Relaxed surfaces of MgIn4NiAl4F30 (P-1)

Miller indices refer to the conventional cell with roughly a = 4.9 Å, b = 5.3 Å, c = 18.1 Å, alpha = 92.5°, beta = 97.8°, gamma = 90.0°. A slab's termination, or an adsorbate's site, needn't be the most stable one. Unless it was free, the lattice is the bulk crystal's, which may come from another functional.

A (001) slab (4 Al, 30 F, 4 In, 1 Mg and 1 Ni atoms), relaxed in r2SCAN+rVV10 with the first 22 atoms held:
40
Lattice="4.9159 0 0 0.0017 5.3055 0 0 0 32.0486" pbc="T T F"
F 1.644 1.156 11.827
F 0.911 4.005 11.845
Al 2.424 4.892 12.263
In 4.9 2.247 12.362
F 3.899 0.493 12.783
F 3.195 3.337 12.782
F 1.778 5.089 13.958
F 0.667 2.43 14.303
F 3.424 1.721 15.427
F 4.116 4.17 15.446
In 2.427 5.277 15.916
Al 4.889 2.626 15.959
F 0.749 1.075 16.441
F 1.445 3.535 16.456
F 4.205 2.82 17.611
F 3.093 0.175 17.878
F 1.633 1.92 19.048
F 0.939 4.766 19.032
Al 2.409 0.369 19.529
In 4.873 3.023 19.572
F 3.184 4.13 20.042
F 3.874 1.274 20.061
F 0.558 1.826 7.024
F 3.488 0.887 8.2
F 3.933 3.385 8.197
Ni 4.877 1.926 8.634
Mg 2.501 4.596 8.854
F 0.884 0.455 9.062
F 1.336 2.977 9.083
F 4.23 2.041 10.348
F 3.057 4.69 10.638
F 1.673 0.565 21.156
F 0.61 3.219 21.558
F 4.097 4.993 22.636
F 3.45 2.427 22.655
In 2.396 0.74 23.062
Al 4.86 3.432 23.281
F 0.85 1.893 23.742
F 1.443 4.381 23.698
F 4.108 3.638 24.774

A (11-1) slab (12 Al, 90 F, 12 In, 3 Mg and 3 Ni atoms), relaxed in r2SCAN+rVV10:
120
Lattice="7.2317 0 0 -2.2177 17.9809 0 0 0 24.9141" pbc="T T F"
F 1.307 3.468 7.17
F 5.096 6.998 7.245
F 1.75 10.588 7.234
F -1.495 14.39 7.227
F 2.06 17.734 7.348
F 4.656 2.077 8.241
F 6.325 4.419 8.246
F 1.3 5.745 8.313
F 2.995 8.108 8.321
F 5.224 9.379 8.298
F -0.327 11.729 8.311
F 1.903 12.976 8.267
F 3.55 15.37 8.293
F 2.433 0.923 8.537
F -1.469 16.688 8.467
Al 0.832 3.978 8.702
Al 4.711 7.663 8.745
Al 1.384 11.262 8.733
Al 5.305 14.987 8.743
Ni 4.113 0.488 8.905
In 4.469 4.065 8.942
In 1.121 7.667 8.947
In 5.032 11.305 8.951
In 1.715 14.884 8.953
Mg 0.542 0.501 9.067
F 0.246 2.369 9.246
F 5.809 0.087 9.282
F 4.679 13.29 9.264
F 2.541 3.674 9.36
F 4.09 6.03 9.357
F -0.831 7.306 9.381
F 0.758 9.639 9.364
F 3.081 10.925 9.359
F -0.227 14.582 9.395
F 1.335 16.891 9.524
F 0.519 4.615 10.446
F 4.4 8.274 10.474
F 1.088 11.907 10.455
F 4.939 15.447 10.511
F 3.933 1.209 10.553
F 5.163 3.674 10.812
F 5.672 10.868 10.845
F 1.119 0.013 10.883
F 1.757 7.263 10.856
F 2.341 14.54 10.861
F 1.43 2.32 11.849
F 3.059 4.706 11.883
F -0.287 8.38 11.914
F 3.634 11.984 11.902
F -1.339 13.161 11.943
F 0.266 15.612 11.916
F 6.407 1.178 11.953
F 5.298 5.924 11.969
F 1.976 9.582 11.951
F 2.492 16.862 12.024
Al 4.721 4.255 12.445
In 1.096 4.358 12.439
Ni 0.826 0.759 12.457
Mg 4.442 0.759 12.457
In 4.995 7.916 12.46
Al 1.376 7.961 12.457
Al 5.29 11.537 12.458
In 1.671 11.582 12.454
In -1.662 15.141 12.475
Al 1.946 15.243 12.469
F 4.174 2.636 12.89
F 1.369 13.575 12.945
F 2.477 0.34 12.961
F 6.401 3.887 12.998
F 0.773 6.338 12.971
F 3.032 7.515 13.012
F 4.69 9.917 12.963
F -0.278 11.118 13
F 3.607 14.792 13.031
F -1.995 17.179 13.065
F 0.533 1.505 14.031
F 4.325 4.958 14.053
F 0.994 8.631 14.069
F 4.909 12.236 14.058
F 1.503 15.824 14.102
F 4.951 0.308 14.361
F 1.728 4.052 14.403
F 2.266 11.224 14.44
F 5.578 7.592 14.46
F -1.084 14.884 14.468
F 5.331 2.608 15.39
F -0.338 4.916 15.519
F 0.265 12.193 15.533
F 3.075 1.43 15.632
F 1.987 6.209 15.65
F 3.585 8.573 15.556
F 5.908 9.859 15.55
F 2.576 13.469 15.557
F 4.125 15.824 15.554
F -0.812 17.13 15.668
Mg 1.11 1.017 15.847
Ni 4.771 1.029 16.01
In 4.951 4.615 15.961
In 1.634 8.193 15.963
In 5.545 11.832 15.967
In 2.197 15.434 15.972
Al 1.361 4.512 16.171
Al 5.282 8.237 16.181
Al 1.955 11.835 16.169
Al -1.398 15.52 16.212
F 6.451 0.595 16.377
F 0.903 2.81 16.448
F 3.116 4.128 16.621
F 4.763 6.523 16.648
F -0.238 7.769 16.603
F 1.442 10.12 16.616
F 3.672 11.391 16.594
F 5.366 13.753 16.602
F 0.341 15.079 16.668
F 2.01 17.421 16.674
F 4.606 1.765 17.566
F 0.929 5.108 17.688
F 4.916 8.911 17.68
F 1.57 12.5 17.669
F -1.872 16.03 17.744

A (1-10) slab (12 Al, 90 F, 12 In, 3 Mg and 3 Ni atoms), relaxed in r2SCAN+rVV10:
120
Lattice="7.234 0 0 -2.2532 17.9836 0 0 0 24.8662" pbc="T T F"
F 1.032 3.223 7.232
F 4.862 6.795 7.243
F 1.511 10.402 7.203
F 5.451 14.183 7.197
F 1.803 17.509 7.277
F 5.757 3.212 8.21
F -0.912 10.434 8.231
F 2.961 14.17 8.182
F 3.224 1.65 8.287
F 2.438 6.803 8.268
F 3.859 8.933 8.329
F 0.522 12.549 8.269
F -0.017 5.279 8.37
F 4.463 16.263 8.411
F -0.341 17.494 8.513
Al 0.297 3.503 8.732
Al 4.183 7.184 8.737
Al 0.835 10.798 8.696
Al 4.729 14.53 8.685
In 3.89 3.522 8.948
In 0.536 7.134 8.944
In 4.425 10.789 8.909
In 1.065 14.394 8.888
Ni 1.339 17.974 8.873
Mg 4.977 17.958 9.043
F 5.267 0.505 9.231
F 0.422 1.797 9.249
F 4.894 12.742 9.19
F 4.39 5.454 9.335
F 1.041 9.072 9.304
F 2.496 11.306 9.345
F 1.97 3.994 9.415
F 5.85 7.671 9.388
F -0.82 14.897 9.409
F 1.707 16.322 9.431
F 0.229 11.151 10.417
F 4.109 14.743 10.433
F -0.324 3.857 10.465
F 3.576 7.509 10.463
F 3.088 0.422 10.556
F 4.287 2.865 10.833
F 4.817 10.103 10.801
F 1.471 13.776 10.795
F -1.916 17.277 10.842
F 0.925 6.491 10.854
F 6.611 1.382 11.844
F 3.863 12.211 11.846
F 1.936 2.846 11.917
F 3.336 4.956 11.941
F 5.848 6.45 11.942
F -0.022 8.63 11.909
F 2.493 10.064 11.895
F -0.853 13.743 11.897
F 0.579 15.915 11.919
F 3.064 17.224 11.965
In 3.883 6.892 12.45
Al 4.159 10.52 12.41
In 0.547 10.571 12.416
In 4.416 14.129 12.401
Al 0.815 14.234 12.407
Mg 1.088 17.723 12.433
Ni 4.705 17.723 12.433
Al 3.615 3.229 12.459
In 0.014 3.334 12.465
Al 0.272 6.943 12.457
F 1.367 0.239 12.901
F 3.851 1.548 12.947
F 5.816 11.014 12.924
F 1.094 12.507 12.925
F 2.494 14.617 12.949
F 5.283 3.72 12.969
F 0.567 5.252 13.02
F 1.937 7.399 12.971
F 4.453 8.833 12.957
F 5.053 16.081 13.022
F 6.346 0.186 14.024
F 3.505 10.972 14.012
F 0.144 14.598 14.033
F 2.959 3.687 14.071
F -0.386 7.36 14.066
F 1.343 17.041 14.311
F 0.321 2.721 14.434
F 4.202 6.312 14.449
F 0.854 9.954 14.403
F 4.754 13.606 14.401
F 2.724 1.141 15.435
F 5.25 2.566 15.457
F 1.935 6.157 15.521
F 5.815 9.792 15.478
F 0.04 12.009 15.531
F 2.46 13.469 15.452
F 3.389 8.391 15.562
F 4.009 15.666 15.617
F -0.837 16.958 15.635
F -0.464 4.721 15.677
Mg 4.434 17.488 15.823
In 3.894 10.329 15.922
In 0.54 13.941 15.918
In 3.365 3.069 15.978
In 0.006 6.674 15.957
Ni 0.838 17.472 15.993
Al 0.247 10.279 16.129
Al 4.133 13.96 16.134
Al -0.299 2.933 16.182
Al 3.595 6.666 16.17
F 2.518 17.952 16.353
F -0.033 1.2 16.456
F 0.571 8.53 16.537
F 4.447 12.184 16.496
F 3.908 4.914 16.597
F 5.342 7.029 16.635
F 1.992 10.66 16.599
F 1.206 15.813 16.579
F 1.47 3.293 16.685
F -1.327 14.251 16.657
F -0.431 10.668 17.624
F 3.398 14.24 17.635
F 0.374 17.938 17.59
F 6.213 3.28 17.669
F 2.919 7.061 17.663

A (001) slab (16 Al, 120 F, 16 In, 4 Mg and 4 Ni atoms), relaxed in r2SCAN+rVV10 with the first 84 atoms held:
160
Lattice="7.234 0 0 0.5505 7.2107 0 0 0 50.2134" pbc="T T F"
F 3.838 1.14 16.005
F 0.496 4.746 16.005
F 1.143 0.158 16.272
F 5.035 3.763 16.272
F 6.387 1.253 17.426
F 1.43 2.415 17.442
F 3.045 4.858 17.426
F 5.322 6.02 17.442
Al 0.82 0.792 17.923
Al 4.712 4.397 17.923
In 4.441 0.788 17.966
In 1.1 4.394 17.966
F 4.105 2.78 18.436
F 0.763 6.385 18.436
F 2.479 0.332 18.455
F 6.372 3.937 18.455
F 0.492 1.433 19.579
F 4.384 5.038 19.579
F 5.02 0.44 19.925
F 1.679 4.046 19.925
F 3.058 1.515 21.099
F 5.342 2.671 21.101
F 6.95 5.12 21.099
F 2 6.276 21.101
In 1.091 1.057 21.521
In 4.983 4.663 21.521
Al 4.726 1.049 21.619
Al 1.384 4.654 21.619
F 6.405 0.542 22.038
F 3.064 4.147 22.038
F 0.762 3.016 22.056
F 4.654 6.621 22.056
F 4.478 1.625 23.273
F 1.136 5.23 23.273
F 1.782 0.657 23.501
F 5.674 4.263 23.501
F 6.941 1.648 24.559
F 1.88 2.927 24.623
F 3.6 5.254 24.559
F 5.772 6.533 24.623
Ni 1.364 1.298 25.107
Mg 4.981 1.298 25.107
Mg 1.639 4.903 25.107
Ni 5.256 4.903 25.107
F 4.74 3.274 25.591
F 1.398 6.879 25.591
F 3.02 0.948 25.654
F 6.912 4.553 25.654
F 0.946 1.939 26.713
F 4.838 5.544 26.713
F 5.484 0.972 26.941
F 2.142 4.577 26.941
F 3.556 2.054 28.175
F 5.858 3.186 28.158
F 7.449 5.66 28.175
F 2.516 6.791 28.158
Al 5.236 1.547 28.594
Al 1.894 5.153 28.594
In 1.637 1.539 28.693
In 5.529 5.144 28.693
F 6.904 1.081 29.114
F 1.278 3.53 29.113
F 3.562 4.686 29.114
F 5.17 7.136 29.113
F 4.941 2.156 30.288
F 1.599 5.761 30.288
F 2.236 1.163 30.634
F 6.128 4.769 30.634
F 0.248 2.264 31.758
F 2.515 3.422 31.777
F 4.14 5.87 31.758
F 6.407 7.027 31.777
In 5.52 1.808 32.247
In 2.178 5.413 32.247
Al 1.908 1.805 32.29
Al 5.8 5.41 32.29
F 1.298 0.181 32.771
F 3.575 1.343 32.787
F 5.19 3.787 32.771
F 7.467 4.949 32.787
F 1.585 2.438 33.942
F 5.477 6.044 33.942
F 6.123 1.456 34.208
F 2.782 5.061 34.208
F 3.065 0.307 6.297
F 1.205 7.147 6.521
Ni 1.973 0.109 7.594
F 2.81 5.534 7.568
F 1.753 1.896 7.65
Mg 2.349 3.73 8.159
F 0.524 4.079 8.69
F 3.378 0.356 8.762
F 4.089 3.289 8.951
F 1.34 6.996 9.025
F 5.895 0.71 10.165
F 4.833 5.402 10.242
F 0.952 1.935 10.317
F 2.457 4.377 10.276
In 3.962 0.193 10.724
Al 0.342 0.306 10.691
Al 4.13 3.798 10.664
In 0.44 3.906 10.722
F 5.776 3.26 11.089
F 7.467 5.899 11.144
F 3.538 2.18 11.176
F 2.534 7.011 11.268
F 3.873 4.419 12.349
F 7.182 0.88 12.368
F 1.096 3.53 12.659
F 5.059 7.075 12.692
F 2.507 0.978 13.833
F 4.775 2.127 13.844
F 6.374 4.594 13.816
F 1.419 5.747 13.844
In 0.544 0.526 14.317
Al 4.166 0.508 14.347
Al 0.804 4.131 14.336
In 4.421 4.113 14.321
F 0.199 2.507 14.816
F 2.469 3.653 14.823
F 4.099 6.096 14.827
F 5.831 0.051 14.856
F 2.52 0.105 35.387
F 4.15 2.549 35.391
F 6.421 3.694 35.397
F 0.789 6.15 35.358
In 2.199 2.089 35.893
Al 5.816 2.07 35.877
Al 2.454 5.694 35.866
In 6.076 5.675 35.897
F 5.201 0.454 36.369
F 0.246 1.607 36.397
F 1.845 4.075 36.37
F 4.113 5.223 36.381
F 2.111 6.337 37.521
F 5.523 2.671 37.555
F 6.672 5.322 37.845
F 2.747 1.783 37.864
F 4.637 6.401 38.945
F 3.081 4.021 39.038
F 6.387 0.303 39.069
F 0.844 2.942 39.125
In 6.18 2.296 39.491
Al 2.49 2.403 39.549
Al 6.278 5.896 39.522
In 2.657 6.009 39.49
F 4.163 1.825 39.937
F 5.668 4.267 39.896
F 1.787 0.799 39.971
F 0.724 5.491 40.048
F 5.83 6.416 41.188
F 2.531 2.912 41.263
F 6.095 2.122 41.523
F 3.241 5.845 41.452
Mg 4.27 2.472 42.055
F 3.809 0.668 42.645
F 4.867 4.305 42.563
Ni 4.647 6.092 42.62
F 5.965 6.265 43.693
F 3.555 5.894 43.917

A (001) slab (8 Al, 60 F, 8 In, 2 Mg and 2 Ni atoms), relaxed in r2SCAN+rVV10 with the first 46 atoms held:
80
Lattice="4.9159 0 0 0.0017 5.3055 0 0 0 49.9853" pbc="T T F"
F 3.424 1.721 15.427
F 4.116 4.17 15.446
In 2.427 5.277 15.916
Al 4.889 2.626 15.959
F 0.749 1.075 16.441
F 1.445 3.535 16.456
F 4.205 2.82 17.611
F 3.093 0.175 17.878
F 1.633 1.92 19.048
F 0.939 4.766 19.032
Al 2.409 0.369 19.529
In 4.873 3.023 19.572
F 3.184 4.13 20.042
F 3.874 1.274 20.061
F 1.716 0.565 21.185
F 0.606 3.211 21.531
F 3.399 2.502 22.705
F 4.104 4.964 22.707
In 2.398 0.749 23.127
Al 4.876 3.409 23.225
F 1.473 4.296 23.644
F 0.738 1.839 23.661
F 4.284 3.618 24.879
F 3.161 0.983 25.107
F 1.024 0.136 26.165
F 1.563 2.599 26.228
Ni 2.407 1.113 26.713
Mg 4.866 3.765 26.713
F 3.253 4.932 27.197
F 3.79 2.089 27.26
F 1.653 1.242 28.319
F 0.532 3.912 28.547
F 4.076 0.386 29.764
F 3.343 3.235 29.781
Al 4.856 4.122 30.2
In 2.416 1.476 30.299
F 0.711 2.567 30.719
F 1.417 5.028 30.72
F 4.21 4.319 31.894
F 3.099 1.66 32.24
F 0.94 0.951 33.364
F 1.632 3.4 33.383
Al 2.405 1.856 33.896
In 4.859 4.507 33.853
F 3.181 0.305 34.377
F 3.877 2.765 34.393
F 0.584 1.818 7.033
F 3.514 0.862 8.203
F 3.945 3.365 8.206
Ni 4.896 1.911 8.638
Mg 2.531 4.583 8.901
F 0.909 0.445 9.072
F 1.348 2.968 9.099
F 4.224 2.021 10.345
F 3.108 4.683 10.682
F 1.659 1.132 11.82
F 0.959 3.982 11.818
In 4.904 2.235 12.333
Al 2.445 4.883 12.311
F 3.906 0.497 12.837
F 3.216 3.331 12.822
F 1.755 5.08 13.968
F 0.658 2.43 14.291
F 1.732 2.051 35.56
F 0.622 4.717 35.804
F 3.368 3.986 36.937
F 4.05 1.155 36.963
Al 4.83 4.909 37.432
In 2.39 2.259 37.539
F 1.365 0.513 37.996
F 0.691 3.371 37.973
F 4.085 5.101 39.067
F 3.054 2.453 39.509
F 0.968 1.655 40.584
F 1.604 4.218 40.575
In 4.816 5.277 40.97
Al 2.372 2.662 41.229
F 3.867 3.62 41.638
F 3.283 1.124 41.679
F 1.617 2.858 42.719
